Relaxed structures from a DFT study of C on Si's site next to interstitial C in Si (Fd-3m)

They can include metastable forms and reference structures, such as a clean host or a free molecule. Learned potentials proposed many of the starting structures, and made any amorphous part.

A periodic cell (C2Si255), relaxed in r2SCAN:
257
Lattice="-10.8885 10.8885 10.8885 10.8885 -10.8885 10.8885 10.8885 10.8885 -10.8885" pbc="T T T"
Si 10.88 10.888 -10.871
Si 12.24 9.518 -6.814
Si 9.515 12.256 -6.812
Si 8.15 8.156 -5.457
Si 13.61 8.159 -5.461
Si 10.88 10.889 -5.461
Si 6.799 6.796 -4.086
Si 12.244 6.791 -4.11
Si 4.083 9.524 -4.08
Si 9.513 9.523 -4.11
Si 6.797 12.253 -4.095
Si 4.081 14.984 -4.083
Si 4.085 4.089 -4.048
Si 10.872 8.15 -2.767
Si 5.446 2.725 -2.695
Si 10.885 2.727 -2.719
Si 16.337 2.724 -2.725
Si 8.164 5.443 -2.721
Si 13.607 5.438 -2.743
Si 2.719 5.451 -2.7
Si 5.448 8.164 -2.718
Si 2.721 10.888 -2.722
Si 8.159 10.886 -2.743
Si 5.446 13.615 -2.725
Si 2.724 16.326 -2.7
Si 14.972 1.364 -1.364
Si 12.249 4.095 -1.36
Si 9.53 6.809 -1.368
Si 14.974 6.8 -1.395
Si 6.817 9.528 -1.36
Si 12.232 9.51 -1.429
Si 4.085 12.251 -1.363
Si 9.521 12.252 -1.395
Si 4.085 1.364 -1.335
Si 9.534 1.365 -1.349
Si 20.401 1.365 -1.334
Si 1.356 4.097 -1.333
Si 6.81 4.089 -1.347
Si 4.086 6.813 -1.349
Si 1.356 14.964 -1.349
Si 4.087 17.68 -1.334
Si 1.358 20.413 -1.335
Si 13.59 8.159 -0.071
Si 10.881 10.869 -0.071
Si 5.451 0 0.017
Si 10.896 -0.001 0.005
Si 16.324 0 0.005
Si 2.721 2.73 0.017
Si 8.177 2.732 0.011
Si 13.612 2.73 -0.004
Si 19.038 2.733 0.014
Si -0.012 5.46 0.014
Si 5.454 5.455 0.011
Si 10.898 5.469 0.006
Si 2.721 8.174 0.005
Si 8.19 8.177 0.006
Si 5.451 10.89 -0.003
Si 2.722 13.602 0.005
Si -0.011 16.321 0.011
Si 5.454 16.317 0.014
Si 2.721 19.047 0.017
Si 4.091 -1.37 1.371
Si 9.54 -1.366 1.368
Si 20.404 -1.368 1.369
Si 1.351 1.37 1.371
Si 6.816 1.368 1.369
Si 12.256 1.366 1.36
Si 17.679 1.366 1.368
Si 4.089 4.095 1.369
Si 9.541 4.102 1.365
Si 14.965 4.098 1.36
Si 1.355 6.819 1.368
Si 6.823 6.82 1.365
Si 12.264 6.844 1.363
Si 4.087 9.534 1.36
Si 9.565 9.543 1.363
Si 1.355 12.242 1.36
Si 6.819 12.244 1.36
Si 4.087 14.958 1.368
Si 1.354 17.682 1.369
Si 2.721 0 2.722
Si 8.178 0 2.722
Si 13.61 0 2.722
Si 19.042 0 2.722
Si -0.021 2.742 2.72
Si 5.464 2.742 2.725
Si 10.899 2.733 2.72
Si 16.32 2.733 2.725
Si 2.721 5.456 2.722
Si 8.217 5.495 2.729
Si 13.61 5.466 2.722
Si -0.012 8.178 2.724
Si 5.454 8.178 2.72
Si 2.721 10.888 2.722
Si 8.187 10.888 2.723
Si -0.012 13.599 2.72
Si 5.454 13.599 2.725
Si 2.721 16.321 2.722
Si -0.021 19.035 2.725
Si 11.014 8.292 2.752
Si 6.816 -1.368 4.076
Si 12.256 -1.366 4.085
Si 17.679 -1.366 4.077
Si 4.091 1.37 4.074
Si 9.54 1.366 4.077
Si 14.964 1.366 4.085
Si 1.354 4.094 4.076
Si 6.837 4.116 4.076
Si 12.255 4.098 4.085
Si -1.381 6.82 4.08
Si 4.087 6.819 4.077
Si 9.603 6.882 4.08
Si 1.355 9.534 4.085
Si 6.819 9.533 4.085
Si -1.377 12.244 4.085
Si 4.087 12.242 4.085
Si 1.355 14.958 4.077
Si -1.395 17.661 4.076
Si 4.089 17.682 4.076
Si 8.177 -2.733 5.434
Si 13.612 -2.73 5.448
Si 5.451 0 5.427
Si 10.896 0 5.44
Si 16.324 -0.001 5.44
Si -2.734 2.732 5.434
Si 2.721 2.73 5.428
Si 8.181 2.733 5.431
Si 13.608 2.73 5.448
Si -0.011 5.455 5.434
Si 5.454 5.46 5.431
Si 10.898 5.461 5.449
Si -2.748 8.177 5.438
Si 2.722 8.174 5.44
Si 8.183 8.177 5.449
Si -0.009 10.89 5.448
Si 5.451 10.886 5.448
Si -2.74 13.6 5.449
Si 2.721 13.602 5.44
Si -0.012 16.317 5.431
Si -5.438 10.869 5.516
Si 9.53 -6.809 6.813
Si 6.81 -4.089 6.792
Si 12.25 -4.096 6.805
Si 4.085 -1.364 6.78
Si 9.534 -1.365 6.794
Si 1.358 1.363 6.78
Si 6.818 1.365 6.778
Si 12.248 1.364 6.808
Si -1.368 4.089 6.792
Si 4.087 4.097 6.778
Si 9.532 4.093 6.802
Si -4.088 6.809 6.813
Si 1.356 6.813 6.794
Si 6.814 6.81 6.802
Si 12.246 6.8 6.84
Si -1.374 9.528 6.805
Si 4.085 9.526 6.808
Si 9.521 9.524 6.84
Si 6.817 12.249 6.805
Si -4.079 12.252 6.84
Si 1.357 12.251 6.808
Si -1.372 14.966 6.802
Si 4.086 14.964 6.794
Si -6.789 9.511 6.874
Si 5.446 -2.725 8.14
Si 2.721 0 8.131
Si 8.172 0.002 8.145
Si -0.004 2.725 8.14
Si 5.459 2.738 8.121
Si 2.724 5.451 8.145
Si 10.872 -8.151 8.212
Si 8.164 -5.443 8.165
Si 10.885 -2.727 8.163
Si 10.883 2.724 8.17
Si -2.722 5.443 8.165
Si 8.167 5.445 8.168
Si -5.429 8.151 8.212
Si -0.006 8.164 8.163
Si 5.446 8.161 8.17
Si 10.885 8.163 8.194
Si -8.167 10.888 8.203
Si -2.717 10.886 8.188
Si 2.721 10.888 8.167
Si 8.159 10.891 8.188
Si 6.799 -6.796 9.531
Si 9.517 -4.078 9.531
Si 6.81 -1.364 9.494
Si 12.246 -1.362 9.525
Si 4.099 1.378 9.459
Si 9.514 1.36 9.528
Si -4.074 4.078 9.531
Si 1.357 4.089 9.494
Si 6.801 4.079 9.52
Si -1.357 6.796 9.531
Si 4.081 6.793 9.528
Si 9.521 6.799 9.542
Si 1.359 9.524 9.525
Si 6.797 9.523 9.54
Si -4.07 9.523 9.555
Si 5.45 0.019 10.818
Si 2.741 2.729 10.818
Si 5.433 -5.427 10.885
Si 8.148 -2.712 10.885
Si 10.88 -0.002 10.885
Si -2.706 2.711 10.885
Si 8.141 2.712 10.895
Si 0.01 5.427 10.885
Si 5.433 5.42 10.895
Si -2.707 8.156 10.902
Si 2.719 8.158 10.885
Si 8.154 8.156 10.9
Si 3.948 -1.227 12.12
Si 1.495 1.227 12.12
Si 9.512 -1.355 12.249
Si 1.366 6.791 12.249
Si 4.075 9.522 12.249
Si 9.494 -6.773 12.257
Si 6.728 -4.007 12.253
Si 6.766 1.346 12.251
Si -1.286 4.007 12.253
Si 4.067 4.045 12.251
Si 9.508 4.068 12.253
Si -4.051 6.772 12.257
Si 6.79 6.787 12.253
C 2.721 0 12.897
Si 8.114 -5.393 13.604
Si 5.317 -2.596 13.581
Si 8.144 0 13.611
Si 0.125 2.596 13.581
Si 5.317 2.596 13.641
Si -2.672 5.393 13.604
Si 2.721 5.422 13.611
Si 8.115 5.393 13.618
Si -5.425 8.146 13.609
Si 0.011 8.156 13.613
Si 5.432 8.156 13.609
C 2.721 0 14.326
Si 6.79 -6.787 14.969
Si 4.067 -4.045 14.971
Si 6.766 -1.346 14.971
Si -1.323 1.346 14.971
Si 1.375 4.044 14.971
Si 6.728 4.007 14.969
Si -4.066 4.068 14.969
Si -1.347 6.787 14.969
Si 4.076 6.791 14.973
Si 1.495 -1.227 15.102
Si 3.948 1.227 15.102
Si 5.433 -5.42 16.327
Si -2.698 2.712 16.327
Si -5.435 5.433 16.322
Si 0.009 5.42 16.327
Si 5.433 5.427 16.337
Si 2.741 -2.729 16.404
Si -0.008 0.019 16.404
Si 2.701 2.729 16.404
Si 1.343 1.378 17.763

A periodic cell (C2Si255), relaxed in HSE06:
257
Lattice="-10.8781 10.8781 10.8781 10.8781 -10.8781 10.8781 10.8781 10.8781 -10.8781" pbc="T T T"
Si 10.87 10.878 -10.861
Si 12.228 9.509 -6.808
Si 9.507 12.244 -6.806
Si 8.142 8.148 -5.452
Si 13.597 8.151 -5.455
Si 10.87 10.878 -5.456
Si 6.793 6.789 -4.083
Si 12.233 6.785 -4.106
Si 4.08 9.515 -4.076
Si 9.504 9.514 -4.107
Si 6.791 12.241 -4.091
Si 4.078 14.97 -4.08
Si 4.082 4.085 -4.045
Si 10.861 8.142 -2.765
Si 5.44 2.721 -2.693
Si 10.875 2.724 -2.716
Si 16.322 2.721 -2.723
Si 2.716 5.445 -2.698
Si 8.156 5.437 -2.718
Si 13.594 5.432 -2.741
Si 5.443 8.156 -2.716
Si 2.719 10.878 -2.719
Si 8.152 10.875 -2.741
Si 5.441 13.603 -2.723
Si 2.721 16.311 -2.698
Si 14.958 1.363 -1.362
Si 12.238 4.091 -1.359
Si 9.521 6.802 -1.367
Si 14.96 6.793 -1.393
Si 6.811 9.519 -1.359
Si 12.219 9.5 -1.427
Si 4.082 12.239 -1.363
Si 9.512 12.241 -1.393
Si 4.08 1.361 -1.335
Si 9.525 1.363 -1.348
Si 20.382 1.364 -1.332
Si 1.355 4.093 -1.332
Si 6.803 4.084 -1.346
Si 4.082 6.806 -1.348
Si 1.355 14.95 -1.348
Si 4.083 17.663 -1.332
Si 1.357 20.394 -1.335
Si 13.577 8.151 -0.07
Si 10.87 10.858 -0.07
Si 5.445 0 0.017
Si 10.885 -0.001 0.005
Si 16.309 0 0.005
Si 2.719 2.726 0.017
Si 8.168 2.729 0.011
Si 13.599 2.727 -0.004
Si 19.02 2.73 0.014
Si 5.448 5.449 0.011
Si -0.011 5.454 0.014
Si 10.887 5.463 0.007
Si 2.718 8.166 0.005
Si 8.182 8.167 0.007
Si 5.446 10.88 -0.004
Si 2.72 13.589 0.005
Si -0.01 16.306 0.011
Si 5.449 16.301 0.014
Si 2.719 19.029 0.017
Si 4.088 -1.369 1.37
Si 9.531 -1.365 1.367
Si 20.385 -1.366 1.367
Si 1.35 1.368 1.369
Si 6.809 1.366 1.367
Si 12.244 1.364 1.359
Si 17.663 1.364 1.367
Si 4.085 4.089 1.367
Si 9.531 4.097 1.363
Si 14.951 4.093 1.359
Si 1.354 6.812 1.367
Si 6.816 6.812 1.363
Si 12.251 6.836 1.361
Si 4.083 9.525 1.359
Si 9.555 9.532 1.361
Si 1.354 12.23 1.359
Si 6.812 12.232 1.359
Si 4.084 14.943 1.367
Si 1.353 17.666 1.367
Si 2.719 0 2.72
Si 8.169 0 2.72
Si 13.597 0 2.72
Si 19.024 0 2.72
Si -0.021 2.74 2.717
Si 5.459 2.739 2.723
Si 10.889 2.73 2.717
Si 16.305 2.73 2.722
Si 2.719 5.45 2.72
Si 8.209 5.49 2.727
Si 13.597 5.46 2.72
Si -0.011 8.17 2.722
Si 5.449 8.17 2.717
Si 11.004 8.284 2.75
Si 2.719 10.878 2.72
Si 8.179 10.878 2.72
Si -0.011 13.586 2.717
Si 5.449 13.586 2.722
Si 2.719 16.305 2.72
Si -0.021 19.016 2.723
Si 6.809 -1.366 4.072
Si 12.244 -1.365 4.081
Si 17.663 -1.365 4.073
Si 4.088 1.368 4.07
Si 9.531 1.364 4.073
Si 14.95 1.364 4.081
Si 1.353 4.09 4.072
Si 6.831 4.112 4.072
Si 12.243 4.093 4.081
Si -1.378 6.812 4.077
Si 4.084 6.812 4.073
Si 9.594 6.875 4.075
Si 1.354 9.525 4.081
Si 6.813 9.523 4.081
Si -1.375 12.232 4.081
Si 4.083 12.23 4.081
Si 1.354 14.943 4.073
Si -1.394 17.643 4.072
Si 4.085 17.666 4.072
Si 8.168 -2.73 5.429
Si 13.599 -2.728 5.443
Si 5.445 0 5.423
Si 10.885 0.001 5.435
Si 16.309 -0.001 5.435
Si -2.731 2.729 5.429
Si 2.719 2.726 5.423
Si 8.174 2.73 5.426
Si 13.595 2.727 5.443
Si -0.01 5.449 5.429
Si 5.449 5.455 5.426
Si 10.888 5.456 5.443
Si -2.744 8.168 5.433
Si 2.72 8.166 5.435
Si 8.175 8.169 5.443
Si -0.008 10.88 5.443
Si 5.446 10.876 5.443
Si -2.737 13.587 5.443
Si 2.718 13.589 5.435
Si -0.011 16.301 5.426
Si -5.432 10.858 5.509
Si 9.521 -6.802 6.807
Si 6.804 -4.085 6.786
Si 12.238 -4.092 6.798
Si 4.08 -1.362 6.775
Si 9.525 -1.364 6.787
Si 1.357 1.361 6.775
Si 6.812 1.364 6.772
Si 12.236 1.363 6.802
Si -1.366 4.084 6.786
Si 4.083 4.093 6.772
Si 9.523 4.088 6.796
Si -4.083 6.802 6.807
Si 1.355 6.806 6.787
Si 6.808 6.804 6.796
Si 12.234 6.793 6.833
Si -1.373 9.519 6.798
Si 4.082 9.517 6.802
Si 9.512 9.515 6.833
Si -4.074 12.24 6.833
Si 1.356 12.239 6.802
Si 6.811 12.237 6.798
Si 4.082 14.95 6.788
Si -1.37 14.952 6.796
Si -6.782 9.5 6.867
Si 5.441 -2.722 8.132
Si 2.719 0 8.126
Si 8.164 0.002 8.138
Si -0.003 2.721 8.132
Si 5.455 2.735 8.113
Si 2.722 5.445 8.138
Si 10.861 -8.143 8.204
Si 8.156 -5.438 8.158
Si 10.875 -2.725 8.155
Si 10.872 2.722 8.162
Si -2.719 5.437 8.158
Si 8.159 5.44 8.16
Si -5.424 8.142 8.204
Si -0.006 8.156 8.155
Si 5.441 8.153 8.163
Si 10.875 8.156 8.185
Si -8.159 10.878 8.192
Si -2.714 10.875 8.18
Si 2.719 10.878 8.159
Si 8.152 10.88 8.18
Si 6.793 -6.79 9.522
Si 9.508 -4.075 9.522
Si 6.804 -1.363 9.485
Si 12.234 -1.361 9.516
Si 4.096 1.377 9.451
Si 9.505 1.359 9.52
Si -4.071 4.074 9.522
Si 1.356 4.085 9.485
Si 6.795 4.076 9.511
Si -1.355 6.789 9.522
Si 4.078 6.786 9.52
Si 9.512 6.793 9.532
Si -4.066 9.514 9.546
Si 1.358 9.515 9.516
Si 6.791 9.514 9.53
Si 5.446 0.019 10.809
Si 2.738 2.726 10.809
Si 5.428 -5.422 10.875
Si 8.141 -2.71 10.875
Si 10.87 -0.003 10.875
Si -2.703 2.709 10.875
Si 8.134 2.71 10.885
Si 0.01 5.422 10.875
Si 5.429 5.414 10.885
Si -2.704 8.148 10.892
Si 8.148 8.148 10.889
Si 2.717 8.15 10.874
Si 3.945 -1.227 12.11
Si 1.492 1.226 12.11
Si 9.484 -6.766 12.246
Si 6.721 -4.003 12.242
Si 9.503 -1.355 12.237
Si 6.76 1.345 12.24
Si -1.284 4.002 12.243
Si 4.064 4.041 12.24
Si 9.5 4.065 12.241
Si -4.047 6.765 12.246
Si 1.365 6.784 12.237
Si 6.784 6.78 12.241
Si 4.072 9.513 12.237
C 2.718 -0.001 12.885
Si 8.107 -5.388 13.591
Si 5.312 -2.593 13.568
Si 8.137 -0.001 13.598
Si 0.126 2.593 13.568
Si 5.312 2.593 13.628
Si -2.669 5.387 13.591
Si 2.719 5.417 13.598
Si 8.107 5.387 13.605
Si -5.42 8.138 13.595
Si 0.011 8.148 13.6
Si 5.427 8.148 13.596
C 2.718 -0.001 14.311
Si 6.784 -6.781 14.955
Si 4.064 -4.042 14.956
Si 6.76 -1.346 14.956
Si -1.323 1.345 14.956
Si 1.373 4.041 14.956
Si 6.721 4.002 14.953
Si -4.062 4.065 14.955
Si -1.347 6.78 14.955
Si 4.073 6.784 14.959
Si 1.492 -1.227 15.086
Si 3.945 1.225 15.085
Si 5.429 -5.415 16.311
Si -2.696 2.71 16.311
Si -5.43 5.428 16.307
Si 0.009 5.414 16.311
Si 5.428 5.422 16.321
Si 2.739 -2.727 16.387
Si -0.008 0.019 16.387
Si 2.699 2.726 16.387
Si 1.341 1.377 17.744

A periodic cell (C2Si255, net moment 2 μB), relaxed in HSE06:
257
Lattice="-10.8781 10.8781 10.8781 10.8781 -10.8781 10.8781 10.8781 10.8781 -10.8781" pbc="T T T"
Si 10.869 10.878 -10.861
Si 12.227 9.509 -6.808
Si 9.506 12.244 -6.806
Si 8.141 8.147 -5.452
Si 13.597 8.151 -5.455
Si 10.869 10.878 -5.455
Si 8.146 13.607 -5.449
Si 6.792 6.789 -4.082
Si 12.232 6.785 -4.106
Si 4.079 9.515 -4.076
Si 9.503 9.514 -4.106
Si 6.79 12.241 -4.09
Si 4.081 4.084 -4.045
Si 10.861 8.143 -2.764
Si 5.44 2.722 -2.692
Si 10.874 2.724 -2.716
Si 16.321 2.722 -2.722
Si 2.716 5.445 -2.698
Si 8.156 5.438 -2.718
Si 13.594 5.432 -2.74
Si 5.443 8.156 -2.716
Si 2.718 10.878 -2.719
Si 8.151 10.875 -2.74
Si 5.44 13.602 -2.723
Si 2.721 16.311 -2.698
Si 14.957 1.363 -1.362
Si 12.237 4.091 -1.359
Si 9.521 6.802 -1.367
Si 14.959 6.793 -1.393
Si 6.81 9.519 -1.359
Si 12.219 9.501 -1.427
Si 4.081 12.239 -1.362
Si 9.512 12.24 -1.393
Si 4.08 1.362 -1.334
Si 9.525 1.363 -1.348
Si 20.381 1.364 -1.332
Si 1.354 4.093 -1.332
Si 6.803 4.085 -1.346
Si 4.082 6.806 -1.348
Si 1.355 14.949 -1.348
Si 4.082 17.663 -1.332
Si 1.356 20.394 -1.334
Si 13.577 8.151 -0.069
Si 10.87 10.858 -0.069
Si 5.445 0 0.017
Si 10.885 -0.001 0.005
Si 16.308 0 0.005
Si 2.718 2.727 0.017
Si 8.168 2.729 0.011
Si 13.598 2.727 -0.003
Si 19.02 2.73 0.014
Si 5.448 5.45 0.011
Si -0.012 5.455 0.014
Si 10.887 5.463 0.007
Si 2.718 8.166 0.005
Si 8.182 8.168 0.007
Si 5.446 10.88 -0.003
Si 2.719 13.589 0.005
Si -0.011 16.306 0.011
Si 5.448 16.301 0.014
Si 2.718 19.029 0.017
Si 4.087 -1.369 1.369
Si 9.531 -1.365 1.367
Si 20.384 -1.367 1.368
Si 1.349 1.369 1.37
Si 6.808 1.366 1.368
Si 12.244 1.364 1.359
Si 17.662 1.364 1.367
Si 4.084 4.09 1.368
Si 9.531 4.097 1.363
Si 14.95 4.093 1.359
Si 1.353 6.812 1.367
Si 6.816 6.813 1.363
Si 12.252 6.836 1.361
Si 4.083 9.525 1.359
Si 9.555 9.533 1.361
Si 1.354 12.23 1.359
Si 6.812 12.232 1.359
Si 4.083 14.943 1.367
Si 1.352 17.666 1.368
Si 2.718 0 2.72
Si 8.169 0 2.72
Si 13.596 0 2.72
Si 19.024 0 2.72
Si -0.022 2.74 2.717
Si 5.458 2.74 2.723
Si 10.888 2.73 2.718
Si 16.304 2.73 2.722
Si 2.718 5.451 2.72
Si 8.209 5.49 2.727
Si 13.596 5.46 2.72
Si -0.012 8.17 2.722
Si 5.448 8.17 2.718
Si 11.003 8.284 2.749
Si 2.718 10.878 2.72
Si 8.179 10.878 2.72
Si -0.012 13.586 2.718
Si 5.448 13.586 2.722
Si 2.718 16.305 2.72
Si -0.022 19.016 2.723
Si 6.808 -1.367 4.072
Si 12.244 -1.365 4.081
Si 17.662 -1.365 4.073
Si 4.087 1.368 4.07
Si 9.531 1.364 4.073
Si 14.949 1.364 4.081
Si 1.352 4.09 4.072
Si 6.831 4.112 4.072
Si 12.242 4.093 4.081
Si -1.379 6.813 4.077
Si 4.083 6.812 4.073
Si 9.594 6.875 4.076
Si 1.354 9.525 4.081
Si 6.812 9.524 4.081
Si -1.375 12.232 4.081
Si 4.083 12.23 4.081
Si 1.353 14.943 4.073
Si -1.394 17.643 4.072
Si 4.084 17.666 4.072
Si 8.168 -2.73 5.429
Si 13.598 -2.728 5.443
Si 5.445 -0.001 5.423
Si 10.885 0 5.435
Si 16.308 -0.001 5.435
Si 2.718 2.727 5.423
Si 8.173 2.73 5.426
Si 13.594 2.727 5.443
Si -0.011 5.45 5.429
Si 5.448 5.455 5.426
Si 10.887 5.456 5.443
Si -2.745 8.168 5.433
Si 2.719 8.166 5.435
Si 8.174 8.169 5.444
Si -0.009 10.88 5.443
Si 5.446 10.876 5.444
Si -2.738 13.587 5.444
Si 2.718 13.589 5.435
Si -0.012 16.301 5.426
Si 5.448 16.306 5.429
Si -5.433 10.858 5.509
Si 9.521 -6.803 6.807
Si 6.803 -4.085 6.786
Si 12.237 -4.092 6.799
Si 4.08 -1.362 6.774
Si 9.525 -1.364 6.788
Si 1.356 1.362 6.774
Si 6.811 1.364 6.772
Si 12.235 1.362 6.802
Si -1.367 4.085 6.786
Si 4.082 4.093 6.772
Si 9.522 4.089 6.796
Si 14.955 4.091 6.799
Si -4.084 6.802 6.807
Si 1.355 6.806 6.788
Si 6.807 6.804 6.796
Si 12.234 6.793 6.833
Si -1.373 9.519 6.799
Si 4.081 9.517 6.802
Si 9.512 9.515 6.833
Si -4.075 12.24 6.833
Si 1.355 12.239 6.802
Si 6.81 12.237 6.799
Si 4.082 14.949 6.788
Si -1.371 14.952 6.796
Si -6.783 9.501 6.867
Si 5.44 -2.722 8.132
Si 2.718 0 8.124
Si 8.164 0.002 8.138
Si -0.004 2.722 8.132
Si 5.454 2.735 8.114
Si 2.721 5.445 8.138
Si 10.861 -8.143 8.204
Si 8.156 -5.438 8.158
Si 10.875 -2.725 8.156
Si 10.872 2.721 8.163
Si -2.72 5.438 8.158
Si 8.159 5.44 8.16
Si -5.425 8.142 8.204
Si -0.006 8.156 8.156
Si 5.44 8.153 8.163
Si 10.874 8.156 8.186
Si -8.16 10.878 8.194
Si -2.715 10.875 8.18
Si 2.718 10.878 8.159
Si 8.151 10.88 8.18
Si 6.792 -6.79 9.522
Si 9.507 -4.074 9.522
Si 6.803 -1.363 9.485
Si 12.234 -1.361 9.516
Si 4.095 1.377 9.451
Si 9.505 1.359 9.519
Si -4.071 4.074 9.522
Si 1.355 4.084 9.485
Si 6.794 4.075 9.511
Si -1.356 6.789 9.522
Si 4.077 6.786 9.519
Si 9.511 6.793 9.532
Si -4.067 9.514 9.546
Si 1.357 9.515 9.516
Si 6.79 9.514 9.531
Si 5.445 0.019 10.809
Si 2.738 2.726 10.809
Si 5.427 -5.422 10.875
Si 8.14 -2.709 10.875
Si 10.869 -0.002 10.875
Si -2.704 2.709 10.875
Si 8.133 2.709 10.885
Si 0.009 5.422 10.875
Si 5.428 5.414 10.885
Si -2.705 8.148 10.892
Si 8.146 8.148 10.889
Si 2.716 8.15 10.875
Si 3.943 -1.225 12.111
Si 1.493 1.225 12.111
Si 9.484 -6.766 12.246
Si 6.721 -4.003 12.242
Si 9.503 -1.354 12.237
Si 6.76 1.344 12.24
Si -1.284 4.002 12.242
Si 4.063 4.041 12.24
Si 9.499 4.064 12.241
Si -4.047 6.765 12.246
Si 1.364 6.784 12.237
Si 6.783 6.78 12.241
Si 4.071 9.513 12.237
C 2.718 0 12.885
Si 8.106 -5.388 13.591
Si 5.312 -2.594 13.569
Si 8.136 0 13.598
Si 0.125 2.593 13.569
Si 5.311 2.593 13.627
Si -2.67 5.387 13.591
Si 2.718 5.417 13.598
Si 8.106 5.387 13.605
Si -5.42 8.138 13.596
Si 0.01 8.148 13.6
Si 5.426 8.148 13.596
C 2.718 -0.001 14.31
Si 6.783 -6.781 14.955
Si 4.063 -4.042 14.957
Si 6.76 -1.345 14.957
Si -1.323 1.345 14.957
Si 1.373 4.041 14.957
Si 6.721 4.002 14.954
Si -4.062 4.064 14.955
Si -1.347 6.78 14.955
Si 4.072 6.784 14.959
Si 1.493 -1.226 15.085
Si 3.943 1.225 15.085
Si 5.428 -5.415 16.312
Si -2.697 2.709 16.312
Si 0.009 5.414 16.312
Si 5.427 5.421 16.322
Si 2.738 -2.727 16.387
Si -0.008 0.019 16.387
Si 2.699 2.726 16.387
Si 1.341 1.377 17.745
